Relaxed structures from a DFT study of SiHCH3 adsorbed on Si-terminated tetragonal MoSi2(112)

They can include metastable forms and reference structures, such as a clean host or a free molecule. Learned potentials proposed many of the starting structures, and made any amorphous part.

A slab (CH4Mo24Si61), relaxed in rev-vdW-DF2 with the first 48 atoms held:
90
Lattice="12.8556 0 0 -3.222 9.6417 0 0 0 25" pbc="T T F"
Si 3.178 3.18 6
Si 9.606 3.18 6
Si -0.039 6.394 6
Si 6.389 6.394 6
Si 3.172 9.608 6
Si 9.6 9.608 6
Si 5.609 2.397 6.673
Si 12.036 2.397 6.673
Si 2.392 5.611 6.673
Si 8.82 5.611 6.673
Si -0.825 8.825 6.673
Si 5.603 8.825 6.673
Mo 1.581 1.583 7.321
Mo 8.009 1.583 7.321
Mo 4.793 4.797 7.321
Mo 11.22 4.797 7.321
Mo 1.576 8.011 7.321
Mo 8.004 8.011 7.321
Si 3.982 0.769 7.968
Si 10.41 0.769 7.968
Si 0.765 3.983 7.968
Si 7.193 3.983 7.968
Si 3.977 7.197 7.968
Si 10.404 7.197 7.968
Si 3.196 3.199 8.641
Si 9.624 3.199 8.641
Si -0.02 6.413 8.641
Si 6.407 6.413 8.641
Si 3.191 9.627 8.641
Si 9.619 9.627 8.641
Mo 5.597 2.385 9.289
Mo 12.024 2.385 9.289
Mo 2.38 5.599 9.289
Mo 8.808 5.599 9.289
Mo -0.836 8.813 9.289
Mo 5.591 8.813 9.289
Si 1.57 1.571 9.937
Si 7.997 1.571 9.937
Si 4.781 4.785 9.937
Si 11.209 4.785 9.937
Si 1.564 7.999 9.937
Si 7.992 7.999 9.937
Si 4 0.787 10.609
Si 10.428 0.787 10.609
Si 0.784 4.001 10.609
Si 7.212 4.001 10.609
Si 3.995 7.215 10.609
Si 10.423 7.215 10.609
Mo 3.188 3.187 11.258
Mo 9.615 3.186 11.261
Mo -0.028 6.409 11.269
Mo 6.398 6.401 11.264
Mo 3.184 9.617 11.274
Mo 9.613 9.614 11.261
Si 5.59 2.411 11.846
Si 8.817 5.615 11.847
Si 12.041 2.4 11.851
Si 2.391 5.62 11.856
Si -0.817 8.831 11.902
Si 5.602 8.826 11.853
Si 1.592 1.556 12.725
Si 8.047 1.57 12.692
Si 4.811 4.781 12.726
Si 11.23 4.773 12.727
Si 1.567 8.004 12.742
Si 8.014 7.992 12.726
Mo 4.036 0.833 13.209
Mo 10.456 0.81 13.173
Mo 0.812 4.018 13.174
Mo 7.25 4.036 13.173
Mo 4.019 7.232 13.175
Mo 10.432 7.227 13.157
Si 3.225 3.142 13.842
Si 9.658 3.146 13.862
Si 0.012 6.33 13.853
Si 6.43 6.353 13.863
Si 3.211 9.533 13.869
Si 9.649 9.566 13.855
Si 5.986 2.223 14.277
Si -0.577 2.285 14.332
Si 2.67 5.467 14.344
Si 9.07 5.508 14.325
Si 5.872 8.7 14.326
Si -0.647 8.556 14.462
Si 3.422 0.591 15.745
H 2.327 1.442 16.321
H 2.143 9.026 16.756
C 4.682 0.18 17.09
H 5.285 1.064 17.346
H 0.942 9.485 18

A slab (CH4Mo24Si61), relaxed in rev-vdW-DF2 with the first 48 atoms held:
90
Lattice="12.8556 0 0 -3.222 9.6417 0 0 0 25" pbc="T T F"
Si 3.178 3.18 6
Si 9.606 3.18 6
Si -0.039 6.394 6
Si 6.389 6.394 6
Si 3.172 9.608 6
Si 9.6 9.608 6
Si 5.609 2.397 6.673
Si 12.036 2.397 6.673
Si 2.392 5.611 6.673
Si 8.82 5.611 6.673
Si -0.825 8.825 6.673
Si 5.603 8.825 6.673
Mo 1.581 1.583 7.321
Mo 8.009 1.583 7.321
Mo 4.793 4.797 7.321
Mo 11.22 4.797 7.321
Mo 1.576 8.011 7.321
Mo 8.004 8.011 7.321
Si 3.982 0.769 7.968
Si 10.41 0.769 7.968
Si 0.765 3.983 7.968
Si 7.193 3.983 7.968
Si 3.977 7.197 7.968
Si 10.404 7.197 7.968
Si 3.196 3.199 8.641
Si 9.624 3.199 8.641
Si -0.02 6.413 8.641
Si 6.407 6.413 8.641
Si 3.191 9.627 8.641
Si 9.619 9.627 8.641
Mo 5.597 2.385 9.289
Mo 12.024 2.385 9.289
Mo 2.38 5.599 9.289
Mo 8.808 5.599 9.289
Mo -0.836 8.813 9.289
Mo 5.591 8.813 9.289
Si 1.57 1.571 9.937
Si 7.997 1.571 9.937
Si 4.781 4.785 9.937
Si 11.209 4.785 9.937
Si 1.564 7.999 9.937
Si 7.992 7.999 9.937
Si 4 0.787 10.609
Si 10.428 0.787 10.609
Si 0.784 4.001 10.609
Si 7.212 4.001 10.609
Si 3.995 7.215 10.609
Si 10.423 7.215 10.609
Mo 3.181 3.193 11.264
Mo 9.628 3.19 11.273
Mo -0.023 6.398 11.255
Mo 6.416 6.418 11.322
Mo 3.176 9.62 11.257
Mo 9.608 9.62 11.262
Si -0.821 8.83 11.844
Si 5.604 2.397 11.859
Si 12.032 2.395 11.851
Si 2.393 5.609 11.853
Si 8.809 5.618 11.92
Si 5.614 8.821 11.853
Si 1.582 1.574 12.714
Si 7.977 1.583 12.707
Si 4.769 4.785 12.732
Si 11.249 4.798 12.668
Si 1.565 8.005 12.717
Si 8.026 8.025 12.708
Mo 7.215 3.99 13.138
Mo -2.387 7.229 13.146
Mo 4.014 0.812 13.178
Mo 10.447 0.81 13.175
Mo 0.797 4.022 13.175
Mo 4.002 7.245 13.163
Si 6.342 0.007 13.851
Si 9.596 3.135 13.854
Si 3.166 3.206 13.864
Si -0.027 6.398 13.852
Si 6.296 6.374 13.902
Si 9.624 9.572 13.856
Si -0.635 2.311 14.331
Si 2.396 5.722 14.344
Si -0.749 8.831 14.321
Si 5.451 9.083 14.313
Si 5.575 2.565 14.357
Si 9.175 5.427 14.422
Si 7.57 6.229 15.898
H 8.444 8.517 16.396
H 6.846 5.189 16.7
C 7.879 7.756 16.952
H 6.924 8.199 17.274
H 8.451 7.471 17.849

A slab (CH4Mo24Si61), relaxed in rev-vdW-DF2 with the first 48 atoms held:
90
Lattice="12.8556 0 0 -3.222 9.6417 0 0 0 25" pbc="T T F"
Si 3.178 3.18 6
Si 9.606 3.18 6
Si -0.039 6.394 6
Si 6.389 6.394 6
Si 3.172 9.608 6
Si 9.6 9.608 6
Si 5.609 2.397 6.673
Si 12.036 2.397 6.673
Si 2.392 5.611 6.673
Si 8.82 5.611 6.673
Si -0.825 8.825 6.673
Si 5.603 8.825 6.673
Mo 1.581 1.583 7.321
Mo 8.009 1.583 7.321
Mo 4.793 4.797 7.321
Mo 11.22 4.797 7.321
Mo 1.576 8.011 7.321
Mo 8.004 8.011 7.321
Si 3.982 0.769 7.968
Si 10.41 0.769 7.968
Si 0.765 3.983 7.968
Si 7.193 3.983 7.968
Si 3.977 7.197 7.968
Si 10.404 7.197 7.968
Si 3.196 3.199 8.641
Si 9.624 3.199 8.641
Si -0.02 6.413 8.641
Si 6.407 6.413 8.641
Si 3.191 9.627 8.641
Si 9.619 9.627 8.641
Mo 5.597 2.385 9.289
Mo 12.024 2.385 9.289
Mo 2.38 5.599 9.289
Mo 8.808 5.599 9.289
Mo -0.836 8.813 9.289
Mo 5.591 8.813 9.289
Si 1.57 1.571 9.937
Si 7.997 1.571 9.937
Si 4.781 4.785 9.937
Si 11.209 4.785 9.937
Si 1.564 7.999 9.937
Si 7.992 7.999 9.937
Si 4 0.787 10.609
Si 10.428 0.787 10.609
Si 0.784 4.001 10.609
Si 7.212 4.001 10.609
Si 3.995 7.215 10.609
Si 10.423 7.215 10.609
Mo 3.189 3.187 11.257
Mo 9.615 3.187 11.262
Mo -0.03 6.409 11.263
Mo 6.399 6.401 11.265
Mo 3.186 9.618 11.27
Mo 9.613 9.614 11.265
Si 8.816 5.614 11.849
Si 5.592 2.409 11.855
Si 12.045 2.399 11.851
Si 2.389 5.622 11.854
Si -0.815 8.832 11.9
Si 5.6 8.827 11.853
Si 1.594 1.556 12.745
Si 8.047 1.574 12.687
Si 4.81 4.781 12.724
Si 11.229 4.777 12.727
Si 1.567 8.002 12.741
Si 8.016 7.993 12.727
Mo 4.043 0.827 13.207
Mo 10.455 0.81 13.173
Mo 0.809 4.021 13.17
Mo 7.248 4.034 13.178
Mo 4.018 7.232 13.174
Mo 10.432 7.227 13.16
Si 3.227 3.147 13.832
Si 0.014 6.343 13.847
Si 9.654 3.149 13.861
Si 6.427 6.35 13.864
Si 3.213 9.534 13.865
Si 9.649 9.582 13.86
Si 5.977 2.213 14.302
Si -0.616 2.32 14.335
Si 2.662 5.471 14.341
Si 9.063 5.513 14.327
Si 5.88 8.692 14.325
Si -0.67 8.583 14.463
Si 3.688 0.42 15.775
H 1.801 1.931 16.407
H 1.565 9.391 16.549
C 2.703 1.554 16.913
H 3.315 2.417 17.218
H 2.397 1.012 17.821

A slab (CH4Mo24Si61), relaxed in rev-vdW-DF2 with the first 48 atoms held:
90
Lattice="12.8556 0 0 -3.222 9.6417 0 0 0 25" pbc="T T F"
Si 3.178 3.18 6
Si 9.606 3.18 6
Si -0.039 6.394 6
Si 6.389 6.394 6
Si 3.172 9.608 6
Si 9.6 9.608 6
Si 5.609 2.397 6.673
Si 12.036 2.397 6.673
Si 2.392 5.611 6.673
Si 8.82 5.611 6.673
Si -0.825 8.825 6.673
Si 5.603 8.825 6.673
Mo 1.581 1.583 7.321
Mo 8.009 1.583 7.321
Mo 4.793 4.797 7.321
Mo 11.22 4.797 7.321
Mo 1.576 8.011 7.321
Mo 8.004 8.011 7.321
Si 3.982 0.769 7.968
Si 10.41 0.769 7.968
Si 0.765 3.983 7.968
Si 7.193 3.983 7.968
Si 3.977 7.197 7.968
Si 10.404 7.197 7.968
Si 3.196 3.199 8.641
Si 9.624 3.199 8.641
Si -0.02 6.413 8.641
Si 6.407 6.413 8.641
Si 3.191 9.627 8.641
Si 9.619 9.627 8.641
Mo 5.597 2.385 9.289
Mo 12.024 2.385 9.289
Mo 2.38 5.599 9.289
Mo 8.808 5.599 9.289
Mo -0.836 8.813 9.289
Mo 5.591 8.813 9.289
Si 1.57 1.571 9.937
Si 7.997 1.571 9.937
Si 4.781 4.785 9.937
Si 11.209 4.785 9.937
Si 1.564 7.999 9.937
Si 7.992 7.999 9.937
Si 4 0.787 10.609
Si 10.428 0.787 10.609
Si 0.784 4.001 10.609
Si 7.212 4.001 10.609
Si 3.995 7.215 10.609
Si 10.423 7.215 10.609
Mo 3.189 3.196 11.267
Mo 9.616 3.189 11.264
Mo -0.033 6.403 11.261
Mo 6.396 6.406 11.263
Mo 3.186 9.607 11.257
Mo 9.615 9.617 11.258
Si 12.039 2.403 11.845
Si 2.381 5.628 11.823
Si 8.819 5.609 11.85
Si 5.613 2.398 11.854
Si -0.826 8.831 11.851
Si 5.598 8.82 11.932
Si 1.583 1.569 12.743
Si 8.03 1.56 12.726
Si 4.814 4.781 12.729
Si 11.225 4.777 12.735
Si 1.57 7.998 12.739
Si 8.035 8.027 12.659
Mo 4.021 0.807 13.164
Mo 10.462 0.8 13.168
Mo 0.799 4.024 13.18
Mo 7.24 4.02 13.175
Mo 4.005 7.237 13.226
Mo 10.435 7.236 13.17
Si 6.439 6.371 13.82
Si 3.196 9.586 13.827
Si 3.239 3.134 13.865
Si 9.638 3.125 13.87
Si -0.011 6.385 13.858
Si 9.637 9.578 13.863
Si -0.649 2.312 14.307
Si 5.848 2.287 14.345
Si 2.603 5.474 14.256
Si 9.066 5.486 14.324
Si -0.65 8.765 14.338
Si 6.006 8.668 14.56
Si 4.352 7.611 15.819
H 5.59 5.519 16.504
H 3.383 8.482 16.572
C 4.91 6.232 16.993
H 4.032 5.672 17.352
H 5.419 6.665 17.867

A slab (CH4Mo24Si61), relaxed in rev-vdW-DF2 with the first 48 atoms held:
90
Lattice="12.8556 0 0 -3.222 9.6417 0 0 0 25" pbc="T T F"
Si 3.178 3.18 6
Si 9.606 3.18 6
Si -0.039 6.394 6
Si 6.389 6.394 6
Si 3.172 9.608 6
Si 9.6 9.608 6
Si 5.609 2.397 6.673
Si 12.036 2.397 6.673
Si 2.392 5.611 6.673
Si 8.82 5.611 6.673
Si -0.825 8.825 6.673
Si 5.603 8.825 6.673
Mo 1.581 1.583 7.321
Mo 8.009 1.583 7.321
Mo 4.793 4.797 7.321
Mo 11.22 4.797 7.321
Mo 1.576 8.011 7.321
Mo 8.004 8.011 7.321
Si 3.982 0.769 7.968
Si 10.41 0.769 7.968
Si 0.765 3.983 7.968
Si 7.193 3.983 7.968
Si 3.977 7.197 7.968
Si 10.404 7.197 7.968
Si 3.196 3.199 8.641
Si 9.624 3.199 8.641
Si -0.02 6.413 8.641
Si 6.407 6.413 8.641
Si 3.191 9.627 8.641
Si 9.619 9.627 8.641
Mo 5.597 2.385 9.289
Mo 12.024 2.385 9.289
Mo 2.38 5.599 9.289
Mo 8.808 5.599 9.289
Mo -0.836 8.813 9.289
Mo 5.591 8.813 9.289
Si 1.57 1.571 9.937
Si 7.997 1.571 9.937
Si 4.781 4.785 9.937
Si 11.209 4.785 9.937
Si 1.564 7.999 9.937
Si 7.992 7.999 9.937
Si 4 0.787 10.609
Si 10.428 0.787 10.609
Si 0.784 4.001 10.609
Si 7.212 4.001 10.609
Si 3.995 7.215 10.609
Si 10.423 7.215 10.609
Mo 3.18 3.192 11.263
Mo 9.627 3.19 11.277
Mo -0.022 6.398 11.254
Mo 6.416 6.418 11.317
Mo 3.177 9.62 11.258
Mo 9.608 9.621 11.264
Si -0.819 8.829 11.843
Si 5.604 2.398 11.856
Si 12.032 2.395 11.851
Si 2.393 5.609 11.853
Si 8.808 5.618 11.917
Si 5.614 8.821 11.855
Si 1.58 1.571 12.715
Si 7.977 1.581 12.711
Si 4.768 4.784 12.733
Si 11.249 4.798 12.674
Si 1.566 8.004 12.72
Si 8.029 8.027 12.699
Mo 7.213 3.992 13.142
Mo -2.386 7.229 13.139
Mo 4.014 0.812 13.178
Mo 10.447 0.81 13.176
Mo 0.798 4.022 13.176
Mo 4.006 7.242 13.164
Si 6.344 0.004 13.851
Si 9.597 3.135 13.858
Si 3.167 3.204 13.863
Si -0.024 6.402 13.852
Si 6.312 6.374 13.887
Si 9.617 9.567 13.869
Si -0.631 2.308 14.328
Si 2.405 5.714 14.345
Si -0.765 8.841 14.319
Si 5.455 9.079 14.322
Si 5.577 2.555 14.351
Si 9.172 5.429 14.416
Si 7.637 6.398 15.864
H 8.025 7.749 16.401
H 6.457 4.42 16.831
C 6.718 5.426 17.188
H 5.792 5.952 17.469
H 7.348 5.337 18.086
